Relaxed structures from a DFT study of an interstitial N2 molecule in amorphous In-Ga-Zn oxide (In:Ga:Zn = 1:3:2)

They can include metastable forms and reference structures, such as a clean host or a free molecule. Learned potentials proposed many of the starting structures, and made any amorphous part.

A periodic cell (Ga36In12N2O96Zn24), relaxed in r2SCAN:
170
Lattice="12.9295 0 0 0 12.9295 0 0 0 12.9295" pbc="T T T"
Ga 4.014 6.641 0.09
O 1.789 11.498 0.105
Ga 1.025 7.842 0.16
O 6.787 1.915 0.41
O 2.149 1.979 0.56
Ga 3.948 1.966 0.62
O 5.521 7.57 0.621
O 4.67 10.467 0.758
O 4.327 0.175 0.917
In 8.345 3.402 0.876
O 6.215 4.976 1.007
O 0.324 6.466 1.123
Ga 7.232 6.586 1.111
In 11.203 6.151 1.337
Ga 11.002 9.783 1.411
O 3.283 5.688 1.482
O 1.574 8.858 1.639
O 10.316 12.593 1.623
O 0.253 0.691 1.69
Ga 1.337 10.692 1.71
O 7.252 12.179 1.673
O 8.796 5.166 1.898
Ga 6.841 1.046 2.038
O 12.416 10.852 2.018
O 4.397 2.982 2.105
Ga 4.757 4.779 2.135
O 10.752 8.028 2.096
O 9.296 10.031 2.137
Ga 1.348 2.053 2.223
Zn 1.43 5.34 2.285
O 8.32 2.03 2.544
In 4.981 11.669 2.505
Ga 8.897 11.752 2.454
O 7.421 7.68 2.586
Ga 11.904 12.732 2.611
O 0.693 3.637 2.756
O 2.675 11.463 2.789
Ga 9.089 8.355 3.095
O 11.269 5.181 3.166
Ga 2.216 8.13 3.261
O 5.635 0.681 3.412
Zn 5.657 7.588 3.547
O 3.983 8.473 3.486
O 5.244 5.625 3.646
O 11.209 1.343 3.673
O 2.299 1.391 3.724
Zn 11.935 3.382 3.737
Ga 9.313 5.022 3.671
Zn 4.106 2.024 3.792
O 1.605 6.499 3.875
Ga 9.371 1.548 4.031
Ga 1.874 12.545 4.044
O 9.107 12.472 4.117
O 9.511 6.813 4.284
O 5.472 10.762 4.28
O 0.022 12.456 4.254
O 1.636 9.441 4.426
O 9.849 3.457 4.55
Zn 11.511 6.531 4.583
O 8.944 9.409 4.673
In 3.645 9.985 5.011
Zn 7.008 9.876 5.109
O 7.868 4.938 5.165
Zn 6.276 1.137 5.292
O 4.999 2.698 5.335
In 5.817 4.564 5.274
O 6.453 7.99 5.333
Ga 12.118 0.795 5.408
O 8.105 1.693 5.426
O 2.794 11.969 5.544
O 12.446 2.692 5.561
Ga 1.495 5.862 5.606
Zn 8.023 6.9 5.606
O 12.63 5.373 5.745
O 11.66 8.098 5.763
Zn 0.433 9.063 5.789
Ga 9.44 11.792 5.832
Ga 8.505 3.367 6.109
O 2.409 4.377 6.135
Ga 10.006 8.89 6.098
O 10.579 0.276 6.288
O 7.718 11.259 6.313
O 0.591 0.62 6.746
In 1.361 2.616 6.69
Ga 11.613 3.974 6.741
O 1.271 7.317 6.805
Zn 5.2 7.621 6.829
O 3.855 8.965 6.783
O 10.455 10.527 6.764
O 5.092 5.614 6.87
Ga 1.543 11.974 6.92
O 5.907 0.538 7.128
O 8.979 7.747 7.096
O 0.505 10.5 7.078
O 9.942 3.082 7.301
Zn 3.904 4.038 7.362
O 10.704 5.495 7.363
O 7.148 3.578 7.457
In 12.255 6.826 7.59
Zn 4.028 0.509 7.655
Zn 9.913 1.231 7.825
O 3.088 2.226 7.803
Ga 7.006 12.075 7.758
O 12.922 3.513 8.043
Zn 2.484 8.334 7.964
O 2.73 12.141 8.306
Zn 6.367 5.262 8.433
O 6.269 7.618 8.443
In 11.827 10.501 8.416
Zn 6.413 2.086 8.47
Zn 9.487 4.644 8.538
O 8.477 12.883 8.513
Ga 8.129 7.637 8.704
O 12.049 8.484 8.819
O 5.935 11.122 8.922
O 4.825 4.194 9.17
O 8.114 5.837 9.276
O 3.252 7.041 9.384
O 4.794 0.972 9.535
O 10.704 0.931 9.566
O 12.738 6.025 9.634
Zn 6.146 9.242 9.568
O 2.253 9.49 9.578
Ga 0.387 4.295 9.657
Ga 2.047 11.318 9.822
O 0.214 11.595 9.842
O 2.228 4.142 9.876
O 8.08 9.042 9.852
Ga 3.637 5.378 9.985
O 10.488 10.913 9.953
Ga 9.505 12.45 10.005
In 3.181 2.243 10.058
Ga 5.051 12.156 10.13
In 12.661 0.882 10.181
O 7.177 1.951 10.23
O 9.988 3.991 10.28
Ga 12.042 7.59 10.463
Ga 3.262 8.412 10.642
O 1.719 0.925 10.73
O 10.24 7.415 10.732
O 12.605 3.013 10.82
Zn 8.758 2.621 10.882
O 3.509 11.604 10.961
O 4.937 9.056 11.07
In 9.087 5.749 11.296
Zn 11.851 11.036 11.456
Ga 6.149 1.429 11.629
O 4.491 5.561 11.606
Ga 11.146 3.58 11.714
In 9.069 8.949 11.683
O 5.959 12.539 11.678
O 8.918 12.749 11.706
O 0.003 8.486 11.761
O 4.604 2.542 11.874
O 7.77 4.166 11.907
O 12.119 -0.001 12.035
Zn 5.865 4.325 12.031
O 2.709 7.705 12.272
N 1.667 4.751 12.352
O 10.824 5.164 12.545
O 9.961 2.428 12.607
O 7.386 9.893 12.555
O 10.681 9.974 12.569
Zn 7.516 11.78 12.594
O 8.308 7.118 12.66
Zn 1.026 0.426 12.765
Zn 10.399 0.493 12.818
N 0.858 4.151 12.78
Ga 5.71 9.229 12.766
Ga 3.617 11.712 12.804

A periodic cell (Ga36In12N2O96Zn24), relaxed in HSE06:
170
Lattice="12.9295 0 0 0 12.9295 0 0 0 12.9295" pbc="T T T"
Ga 4.03 6.639 0.091
O 1.798 11.5 0.114
Ga 1.052 7.843 0.153
O 6.785 1.915 0.42
O 2.148 1.966 0.575
Ga 3.941 1.961 0.624
O 5.516 7.583 0.627
O 4.682 10.481 0.758
O 4.328 0.173 0.916
In 8.362 3.379 0.875
O 6.159 5.003 0.988
O 0.35 6.462 1.107
Ga 7.227 6.566 1.12
In 11.253 6.169 1.325
Ga 11.003 9.786 1.402
O 3.279 5.697 1.479
O 1.576 8.855 1.64
O 10.326 12.589 1.63
O 0.243 0.7 1.695
Ga 1.338 10.687 1.71
O 7.271 12.176 1.671
O 8.699 5.131 1.918
Ga 6.849 1.031 2.035
O 12.419 10.845 2.012
O 4.379 2.988 2.1
Ga 4.738 4.782 2.134
O 10.74 8.025 2.065
Ga 1.347 2.049 2.232
O 9.315 10.037 2.154
Zn 1.441 5.335 2.291
O 8.335 2.005 2.53
In 4.966 11.67 2.506
Ga 8.908 11.755 2.46
O 7.423 7.684 2.575
Ga 11.908 12.732 2.615
O 0.692 3.633 2.756
O 2.668 11.464 2.786
O 11.241 5.185 3.134
Ga 9.086 8.354 3.085
Ga 2.215 8.129 3.262
O 5.642 0.673 3.403
Zn 5.653 7.592 3.539
O 3.975 8.474 3.488
O 5.241 5.625 3.636
O 11.211 1.342 3.682
O 2.309 1.38 3.716
Zn 11.932 3.398 3.742
Ga 9.295 5.02 3.653
Zn 4.117 2.02 3.781
O 1.613 6.498 3.878
Ga 9.376 1.551 4.026
Ga 1.873 12.541 4.044
O 9.117 12.47 4.122
O 0.023 12.459 4.248
O 9.503 6.804 4.266
O 5.453 10.757 4.268
O 1.634 9.431 4.428
O 9.84 3.464 4.531
Zn 11.482 6.523 4.588
O 8.938 9.39 4.671
In 3.639 9.973 5.009
Zn 7.005 9.889 5.106
O 7.864 4.936 5.176
Zn 6.285 1.153 5.295
O 5.021 2.715 5.31
In 5.822 4.576 5.251
O 6.452 7.997 5.322
Ga 12.124 0.803 5.401
O 8.116 1.701 5.418
O 2.783 11.945 5.537
O 12.449 2.696 5.568
Ga 1.473 5.861 5.604
Zn 8.025 6.913 5.592
O 12.613 5.369 5.719
O 11.65 8.097 5.767
Zn 0.418 9.075 5.784
Ga 9.449 11.799 5.837
Ga 8.513 3.37 6.104
O 2.39 4.385 6.141
Ga 10 8.894 6.099
O 10.596 0.271 6.291
O 7.727 11.268 6.318
O 0.615 0.629 6.715
In 1.359 2.623 6.697
Ga 11.627 3.984 6.747
O 1.25 7.306 6.81
Zn 5.217 7.622 6.826
O 3.842 8.938 6.759
O 10.455 10.526 6.761
O 5.121 5.603 6.858
Ga 1.541 11.975 6.914
O 5.91 0.54 7.132
O 8.979 7.746 7.094
O 0.49 10.514 7.074
O 9.957 3.098 7.287
Zn 3.897 4.056 7.357
O 10.735 5.501 7.392
O 7.189 3.562 7.481
In 12.252 6.843 7.602
Zn 4.026 0.518 7.666
Zn 9.939 1.244 7.816
O 3.083 2.235 7.799
Ga 7.015 12.084 7.76
O 0.008 3.53 8.04
Zn 2.494 8.31 7.962
O 2.728 12.136 8.298
Zn 6.381 5.227 8.425
O 6.275 7.657 8.437
In 11.829 10.499 8.414
Zn 6.44 2.067 8.476
Zn 9.495 4.65 8.544
O 8.479 12.907 8.511
Ga 8.121 7.637 8.697
O 12.028 8.487 8.832
O 5.953 11.144 8.936
O 4.812 4.208 9.16
O 8.113 5.845 9.277
O 3.258 7.037 9.389
O 4.777 0.973 9.539
O 10.729 0.93 9.552
O 12.749 6.033 9.638
Zn 6.176 9.261 9.586
O 2.27 9.481 9.576
Ga 0.39 4.302 9.66
Ga 2.051 11.301 9.809
O 0.226 11.598 9.835
O 2.228 4.143 9.892
O 8.107 9.02 9.867
O 10.502 10.94 9.928
In 3.174 2.247 10.049
Ga 3.634 5.377 9.993
Ga 9.515 12.467 9.993
Ga 5.045 12.164 10.134
In 12.663 0.882 10.196
O 7.163 1.953 10.251
O 9.966 4.004 10.297
Ga 12.043 7.587 10.472
Ga 3.281 8.409 10.639
O 1.706 0.963 10.725
O 12.579 3.03 10.809
O 10.256 7.392 10.789
Zn 8.736 2.637 10.903
O 3.501 11.614 10.959
O 4.945 9.067 11.072
In 9.072 5.745 11.309
Zn 11.834 11.041 11.444
Ga 6.139 1.428 11.645
O 4.489 5.564 11.603
Ga 11.13 3.587 11.718
In 9.062 8.92 11.705
O 5.955 12.542 11.678
O 8.929 12.739 11.694
O 0.01 8.469 11.77
O 4.598 2.533 11.881
O 7.764 4.166 11.932
Zn 5.851 4.315 12.046
O 12.119 12.927 12.032
O 2.727 7.704 12.266
N 1.668 4.698 12.382
O 7.388 9.889 12.546
O 9.958 2.422 12.606
O 10.78 5.136 12.597
O 10.672 9.964 12.562
Zn 7.519 11.776 12.584
O 8.28 7.105 12.656
Zn 1.022 0.42 12.778
Zn 10.397 0.486 12.82
N 0.834 4.127 12.784
Ga 5.713 9.231 12.771
Ga 3.62 11.711 12.802
